Relaxed structures: P-3m1 ZrS2(0001) on Fm-3m CaTe(100)

5 cells of ZrS2(0001) on 3 of CaTe(100), with [1-100] along [001]; the film is strained by +3.8% and −0.2% in the plane and −0.8% along its normal. The learned potential PET-MAD placed the film on the substrate, for up to three pairs of terminations. DFT then relaxed up to 6 Å on each side of the interface, with the rest of the substrate held and the rest of the film rigid, and the same atoms of each slab alone.

The interface (18 Ca, 40 S, 18 Te and 20 Zr atoms), relaxed in r2SCAN+rVV10:
96
Lattice="4.497 4.497 0 -8.994 4.497 0 0 0 53.76" pbc="T T F"
Te -8.991 4.496 7.228
Te -4.494 4.496 7.228
Te 0.003 4.496 7.228
Ca -2.244 2.248 7.393
Ca -6.741 6.745 7.393
Ca -2.244 6.745 7.393
Ca -8.987 4.5 10.433
Ca -4.49 4.5 10.433
Ca 0.007 4.5 10.433
Te -2.246 2.25 10.485
Te -6.743 6.747 10.485
Te -2.246 6.747 10.485
Te 0 0 13.639
Ca -2.248 2.249 13.639
Ca 2.248 2.249 13.639
Te -4.497 4.497 13.639
Te 0 4.497 13.639
Ca -2.248 6.746 13.639
Ca 0 0 16.819
Te -2.248 2.249 16.819
Te 2.248 2.249 16.819
Ca -4.497 4.497 16.819
Ca 0 4.497 16.819
Te -2.248 6.746 16.819
Ca -2.247 2.25 20
Ca 2.249 2.253 19.994
Te -8.989 4.498 19.987
Te -4.496 4.501 19.986
Te 0.002 4.499 19.991
Ca -2.244 6.747 19.994
Ca -0.017 0.031 23.145
Te -2.243 2.253 23.144
Ca -4.466 4.479 23.141
Ca 0.011 4.505 23.178
Te -6.739 6.745 23.157
Te -2.248 6.75 23.159
S 0.18 4.64 26.296
S -0.671 0.959 26.354
S -3.499 3.786 26.36
S -6.104 6.386 26.483
S -2.565 7.344 26.486
Zr -1.351 3.107 27.69
Zr 2.277 3.995 27.799
Zr -0.462 6.735 27.805
Zr -7.61 4.913 27.914
Zr -4.04 5.841 27.917
S -2.84 1.615 29.144
S 0.681 2.55 29.186
S -1.907 5.137 29.19
S -5.526 4.263 29.295
S -4.694 7.928 29.292
S -0.792 0.971 32.214
S -3.49 3.669 32.214
S 0.107 4.569 32.214
S -6.189 6.367 32.214
S -2.591 7.267 32.214
Zr -1.401 3.062 33.627
Zr 2.197 3.962 33.627
Zr -7.697 4.861 33.627
Zr -4.099 5.76 33.627
Zr -0.502 6.66 33.627
S -2.912 1.553 35.038
S 0.686 2.453 35.038
S -5.61 4.252 35.038
S -2.013 5.151 35.038
S -4.711 7.849 35.038
S -0.792 0.971 38.024
S -3.49 3.669 38.024
S 0.107 4.569 38.024
S -6.189 6.367 38.024
S -2.591 7.267 38.024
Zr -1.401 3.062 39.436
Zr 2.197 3.962 39.436
Zr -7.697 4.861 39.436
Zr -4.099 5.76 39.436
Zr -0.502 6.66 39.436
S -2.912 1.553 40.847
S 0.686 2.453 40.847
S -5.61 4.252 40.847
S -2.013 5.151 40.847
S -4.711 7.849 40.847
S -0.821 0.946 43.775
S -3.519 3.644 43.775
S 0.079 4.544 43.775
S -6.217 6.343 43.775
S -2.619 7.242 43.775
Zr -1.434 3.028 45.184
Zr 2.164 3.927 45.184
Zr -7.73 4.827 45.184
Zr -4.132 5.726 45.184
Zr -0.535 6.625 45.184
S -2.944 1.523 46.593
S 0.654 2.423 46.593
S -5.642 4.222 46.593
S -2.044 5.121 46.593
S -4.742 7.819 46.593

The strained slab of P-3m1 ZrS2(0001) alone (40 S and 20 Zr atoms), relaxed in r2SCAN+rVV10:
60
Lattice="4.497 4.497 0 -8.994 4.497 0 0 0 33.6" pbc="T T F"
S -0.735 1.019 6.738
S -3.433 3.717 6.738
S 0.164 4.616 6.738
S -6.131 6.415 6.738
S -2.534 7.314 6.738
Zr -1.347 3.101 8.147
Zr 2.251 4.001 8.147
Zr -7.643 4.9 8.147
Zr -4.045 5.799 8.147
Zr -0.448 6.699 8.147
S -2.858 1.595 9.555
S 0.739 2.495 9.555
S -5.557 4.293 9.555
S -1.959 5.193 9.555
S -4.657 7.891 9.555
S -0.782 0.98 12.484
S -3.48 3.678 12.484
S 0.118 4.578 12.484
S -6.178 6.377 12.484
S -2.58 7.276 12.484
Zr -1.39 3.072 13.896
Zr 2.207 3.971 13.896
Zr -7.686 4.87 13.896
Zr -4.089 5.77 13.896
Zr -0.491 6.669 13.896
S -2.901 1.563 15.308
S 0.696 2.462 15.308
S -5.6 4.261 15.308
S -2.002 5.16 15.308
S -4.7 7.859 15.308
S -0.782 0.98 18.293
S -3.48 3.678 18.293
S 0.118 4.578 18.293
S -6.178 6.377 18.293
S -2.58 7.276 18.293
Zr -1.39 3.072 19.706
Zr 2.207 3.971 19.706
Zr -7.686 4.87 19.706
Zr -4.089 5.77 19.706
Zr -0.491 6.669 19.706
S -2.901 1.563 21.117
S 0.696 2.462 21.117
S -5.6 4.261 21.117
S -2.002 5.16 21.117
S -4.7 7.859 21.117
S -0.81 0.956 24.044
S -3.508 3.654 24.044
S 0.089 4.553 24.044
S -6.207 6.352 24.044
S -2.609 7.251 24.044
Zr -1.424 3.037 25.453
Zr 2.174 3.937 25.453
Zr -7.719 4.836 25.453
Zr -4.122 5.735 25.453
Zr -0.524 6.635 25.453
S -2.933 1.533 26.862
S 0.665 2.432 26.862
S -5.631 4.231 26.862
S -2.034 5.13 26.862
S -4.732 7.829 26.862
